Relaxed structures: P-31m SrSb2O6(10-11) on R-3c Al2O3(01-12)

2 cells of SrSb2O6(10-11) on 3 of Al2O3(01-12), with [1-210] along [01-1-1]; the film is strained by +1.2% and −3.2% in the plane and +1.4% along its normal. The learned potential PET-MAD placed the film on the substrate, for up to three pairs of terminations. DFT then relaxed up to 6 Å on each side of the interface, with the rest of the substrate held and the rest of the film rigid, and the same atoms of each slab alone.

The interface (60 Al, 162 O, 24 Sb and 12 Sr atoms), relaxed in r2SCAN+rVV10:
258
Lattice="0 5.1145 0 -14.2472 0 0 0 0 50.4" pbc="T T F"
O -11.106 1.017 6.605
O -6.357 1.017 6.605
O -1.608 1.017 6.605
O -10.264 3.575 6.607
O -5.515 3.575 6.607
O -0.766 3.575 6.607
Al -9.633 0.123 7.014
Al -4.884 0.123 7.014
Al -0.135 0.123 7.014
Al -11.737 2.68 7.014
Al -6.988 2.68 7.014
Al -2.239 2.68 7.014
O -13.317 1.597 7.52
O -8.568 1.597 7.52
O -3.819 1.597 7.52
O -12.803 4.154 7.52
O -8.053 4.154 7.52
O -3.304 4.154 7.52
Al -11.89 0.474 8.295
Al -7.141 0.474 8.295
Al -2.392 0.474 8.295
Al -14.229 3.032 8.296
Al -9.48 3.032 8.296
Al -4.731 3.032 8.296
O -11.137 2.291 8.744
O -6.388 2.291 8.744
O -1.639 2.291 8.744
O -10.233 4.849 8.745
O -5.484 4.849 8.745
O -0.735 4.849 8.745
O -12.609 0.562 10.021
O -7.86 0.562 10.021
O -3.111 0.562 10.021
O -13.511 3.118 10.022
O -8.762 3.118 10.022
O -4.013 3.118 10.022
Al -11.872 2.348 10.407
Al -7.122 2.348 10.407
Al -2.373 2.348 10.407
Al -9.499 4.905 10.408
Al -4.75 4.905 10.408
Al -0.001 4.905 10.408
O -10.418 1.233 11.115
O -5.669 1.233 11.115
O -0.92 1.233 11.115
O -10.953 3.791 11.115
O -6.203 3.791 11.115
O -1.454 3.791 11.115
Al -11.873 0.119 11.823
Al -7.124 0.119 11.823
Al -2.374 0.119 11.823
Al -9.498 2.676 11.823
Al -4.749 2.676 11.823
Al 0 2.676 11.823
O -12.6 1.909 12.178
O -7.851 1.909 12.178
O -3.102 1.909 12.178
O -13.52 4.466 12.178
O -8.771 4.466 12.178
O -4.022 4.466 12.178
O -11.145 0.206 13.524
O -6.396 0.206 13.524
O -1.647 0.206 13.524
O -10.225 2.763 13.524
O -5.476 2.763 13.524
O -0.727 2.763 13.524
Al -11.873 1.996 13.879
Al -7.124 1.996 13.879
Al -2.374 1.996 13.879
Al -9.498 4.553 13.879
Al -4.749 4.553 13.879
Al 0 4.553 13.879
O -13.327 0.881 14.587
O -8.578 0.881 14.587
O -3.829 0.881 14.587
O -12.793 3.438 14.587
O -8.044 3.438 14.587
O -3.295 3.438 14.587
Al -9.498 2.323 15.295
Al -4.749 2.323 15.295
Al 0 2.323 15.295
Al -11.873 4.881 15.295
Al -7.124 4.881 15.295
Al -2.374 4.881 15.295
O -11.145 1.556 15.65
O -6.396 1.556 15.65
O -1.647 1.556 15.65
O -10.225 4.114 15.65
O -5.476 4.114 15.65
O -0.727 4.114 15.65
O -13.52 2.411 16.995
O -8.771 2.411 16.995
O -4.022 2.411 16.995
O -12.6 4.968 16.995
O -7.851 4.968 16.995
O -3.102 4.968 16.995
Al -11.873 1.643 17.351
Al -7.124 1.643 17.351
Al -2.374 1.643 17.351
Al -9.498 4.201 17.351
Al -4.749 4.201 17.351
Al 0 4.201 17.351
O -5.673 0.525 18.04
O -6.205 3.085 18.038
O -10.421 0.53 18.059
O -0.913 0.531 18.058
O -10.952 3.08 18.057
O -1.451 3.087 18.066
Al -4.754 1.965 18.739
Al -9.496 1.967 18.779
Al -0.004 1.976 18.791
Al -11.867 4.526 18.763
Al -7.112 4.526 18.767
Al -2.386 4.527 18.76
O -7.864 1.19 19.145
O -3.107 1.198 19.11
O -8.751 3.744 19.129
O -4.029 3.761 19.122
O -12.6 1.211 19.159
O -13.513 3.767 19.167
O -5.499 2.007 20.39
O -11.094 4.569 20.414
O -0.705 2.042 20.487
O -10.229 2.079 20.5
O -6.406 4.575 20.457
O -1.674 4.643 20.458
Al -2.357 1.266 20.797
Al -9.391 3.822 20.841
Al -4.773 3.817 20.833
Al -7.142 1.255 20.877
Al -11.903 1.35 20.862
Al -0.049 3.89 20.872
O -3.299 2.663 21.475
O -3.821 0.123 21.592
O -13.363 0.206 21.638
O -8.563 0.158 21.595
O -8.054 2.692 21.64
O -12.769 2.787 21.685
Al -4.805 1.613 22.082
Al -11.757 4.257 22.064
Al -9.588 1.561 22.278
Al -2.408 4.112 22.258
Al -6.978 4.179 22.333
Al -0.021 1.744 22.373
O -11.216 0.797 22.491
O -5.443 3.266 22.543
O -0.765 3.45 22.516
O -6.306 0.798 22.573
O -1.718 0.84 22.667
O -10.172 3.449 22.685
O -2.92 3.346 23.914
O -7.54 4.075 24.035
O -9.401 1.026 24.071
O -0.019 1.777 24.263
Sb -1.969 1.628 24.534
O -3.82 0.782 24.641
Sb -9.349 4.181 24.565
Sr -6.534 1.736 24.937
O -11.128 3.344 25.007
Sr -13.586 4.179 25.133
O -1.545 0.023 25.588
Sb -3.294 4.236 25.665
O -8.717 2.755 25.838
Sb -10.339 1.708 25.855
O -5.122 3.567 26.028
O -12.165 0.969 26.099
O -2.269 2.616 26.234
O -9.476 0.037 26.313
O -6.324 0.697 27.389
O -13.448 3.225 27.413
O -3.515 4.848 27.539
O -10.622 2.24 27.721
Sb -5.341 4.191 27.945
Sb -12.46 1.612 27.99
O -14.19 0.672 28.244
O -7.057 3.252 28.281
Sr -2.296 1.627 28.575
Sr -9.398 4.173 28.601
O -4.64 2.57 28.836
O -11.776 5.109 28.885
Sb -6.375 1.628 29.17
Sb -13.499 4.185 29.17
O -8.213 0.992 29.607
O -1.089 3.549 29.607
O -5.379 0.009 29.723
O -12.503 2.566 29.723
O -2.229 0.689 30.937
O -9.353 3.246 30.937
O -6.52 2.262 31.053
O -13.644 4.82 31.053
Sb -8.357 1.627 31.49
Sb -1.234 4.185 31.49
O -10.093 0.695 31.81
O -2.969 3.252 31.81
Sr -12.437 1.629 32.094
Sr -5.313 4.186 32.094
O -7.653 0.005 32.38
O -0.53 2.562 32.38
Sb -2.264 1.628 32.697
Sb -9.388 4.185 32.697
O -4.102 0.992 33.134
O -11.226 3.549 33.134
O -1.268 0.009 33.25
O -8.392 2.566 33.25
O -12.366 0.689 34.465
O -5.242 3.246 34.465
O -2.409 2.262 34.58
O -9.533 4.82 34.58
Sb -4.247 1.627 35.017
Sb -11.37 4.185 35.017
O -5.982 0.695 35.337
O -13.106 3.252 35.337
Sr -8.326 1.629 35.621
Sr -1.203 4.186 35.621
O -3.542 0.005 35.907
O -10.666 2.562 35.907
Sb -12.401 1.628 36.224
Sb -5.277 4.185 36.224
O -14.238 0.992 36.661
O -7.115 3.549 36.661
O -11.404 0.009 36.777
O -4.281 2.566 36.777
O -8.255 0.689 37.992
O -1.131 3.246 37.992
O -12.545 2.262 38.108
O -5.422 4.82 38.108
Sb -0.136 1.627 38.544
Sb -7.259 4.185 38.544
O -1.871 0.695 38.865
O -8.995 3.252 38.865
Sr -4.206 1.664 39.093
Sr -11.33 4.221 39.093
O -13.687 0.003 39.43
O -6.563 2.561 39.43
Sb -8.299 1.632 39.767
Sb -1.175 4.189 39.767
O -10.121 0.977 40.21
O -2.997 3.534 40.21
O -7.312 0.006 40.319
O -0.188 2.563 40.319
O -4.178 0.701 41.365
O -11.301 3.258 41.365
O -8.451 2.286 41.657
O -1.327 4.843 41.657
Sb -10.313 1.673 42.078
Sb -3.189 4.23 42.078
O -12.1 0.786 42.3
O -4.976 3.343 42.3
Sr -0.151 1.781 42.706
Sr -7.275 4.338 42.706
O -9.751 0.029 43.025
O -2.627 2.586 43.025
Sb -4.404 1.617 43.086
Sb -11.527 4.174 43.086
O -6.106 1.202 43.723
O -13.23 3.759 43.723
O -3.328 0.112 43.773
O -10.451 2.669 43.773

The strained slab of P-31m SrSb2O6(10-11) alone (72 O, 24 Sb and 12 Sr atoms), relaxed in r2SCAN+rVV10:
108
Lattice="0 5.1145 0 -14.2472 0 0 0 0 33.6" pbc="T T F"
O -10.337 0.585 6.905
O -0.444 2.064 6.948
O -3.213 3.142 6.906
O -7.568 4.621 6.948
O -3.904 0.668 7.64
Sb -2.135 1.643 7.592
O -11.028 3.225 7.64
Sb -9.259 4.2 7.592
Sr -6.378 1.486 7.957
Sr -13.502 4.043 7.957
O -8.684 2.475 8.372
O -1.56 5.032 8.373
Sb -10.465 1.588 8.59
Sb -3.341 4.145 8.59
O -12.327 0.981 9.006
O -5.204 3.538 9.006
O -9.48 0.001 9.306
O -2.356 2.559 9.306
O -6.336 0.696 10.343
O -13.459 3.253 10.343
O -10.66 2.281 10.453
O -3.537 4.838 10.452
Sb -12.479 1.627 10.896
Sb -5.355 4.184 10.895
O -14.209 0.697 11.229
O -7.086 3.254 11.229
Sr -2.328 1.593 11.574
Sr -9.451 4.15 11.574
O -11.782 0.016 11.803
O -4.659 2.574 11.803
Sb -6.388 1.632 12.112
Sb -13.511 4.189 12.112
O -8.225 0.996 12.549
O -1.102 3.554 12.549
O -5.391 0.014 12.665
O -12.515 2.571 12.665
O -2.242 0.694 13.88
O -9.365 3.251 13.88
O -6.532 2.267 13.996
O -13.656 4.824 13.996
Sb -8.37 1.632 14.432
Sb -1.246 4.189 14.432
O -10.105 0.7 14.753
O -2.982 3.257 14.753
Sr -12.449 1.634 15.036
Sr -5.326 4.191 15.036
O -7.666 0.009 15.323
O -0.542 2.567 15.323
Sb -2.277 1.632 15.64
Sb -9.4 4.189 15.64
O -4.115 0.996 16.076
O -11.238 3.554 16.076
O -1.28 0.014 16.193
O -8.404 2.571 16.193
O -12.378 0.694 17.407
O -5.254 3.251 17.407
O -2.422 2.267 17.523
O -9.545 4.824 17.523
Sb -4.259 1.632 17.959
Sb -11.383 4.189 17.959
O -5.995 0.7 18.28
O -13.118 3.257 18.28
Sr -8.339 1.634 18.564
Sr -1.215 4.191 18.564
O -3.555 0.009 18.85
O -10.678 2.567 18.85
Sb -12.413 1.632 19.167
Sb -5.29 4.189 19.167
O -0.004 0.996 19.604
O -7.127 3.554 19.604
O -11.417 0.014 19.72
O -4.293 2.571 19.72
O -8.267 0.694 20.934
O -1.143 3.251 20.934
O -12.558 2.267 21.05
O -5.434 4.824 21.05
Sb -0.148 1.632 21.487
Sb -7.272 4.189 21.487
O -1.884 0.7 21.807
O -9.007 3.257 21.807
Sr -4.219 1.669 22.036
Sr -11.342 4.226 22.036
O -13.699 0.008 22.373
O -6.576 2.565 22.373
Sb -8.311 1.637 22.71
Sb -1.188 4.194 22.71
O -10.133 0.982 23.153
O -3.009 3.539 23.153
O -7.324 0.011 23.262
O -0.201 2.568 23.262
O -4.19 0.706 24.308
O -11.314 3.263 24.308
O -8.463 2.29 24.599
O -1.34 4.848 24.599
Sb -10.325 1.677 25.021
Sb -3.202 4.235 25.021
O -12.112 0.79 25.242
O -4.989 3.348 25.242
Sr -0.164 1.785 25.648
Sr -7.287 4.343 25.648
O -9.763 0.033 25.968
Sb -4.416 1.621 26.029
O -2.639 2.591 25.968
Sb -11.54 4.179 26.029
O -3.34 0.116 26.716
O -6.119 1.206 26.666
O -10.464 2.674 26.716
O -13.242 3.764 26.666
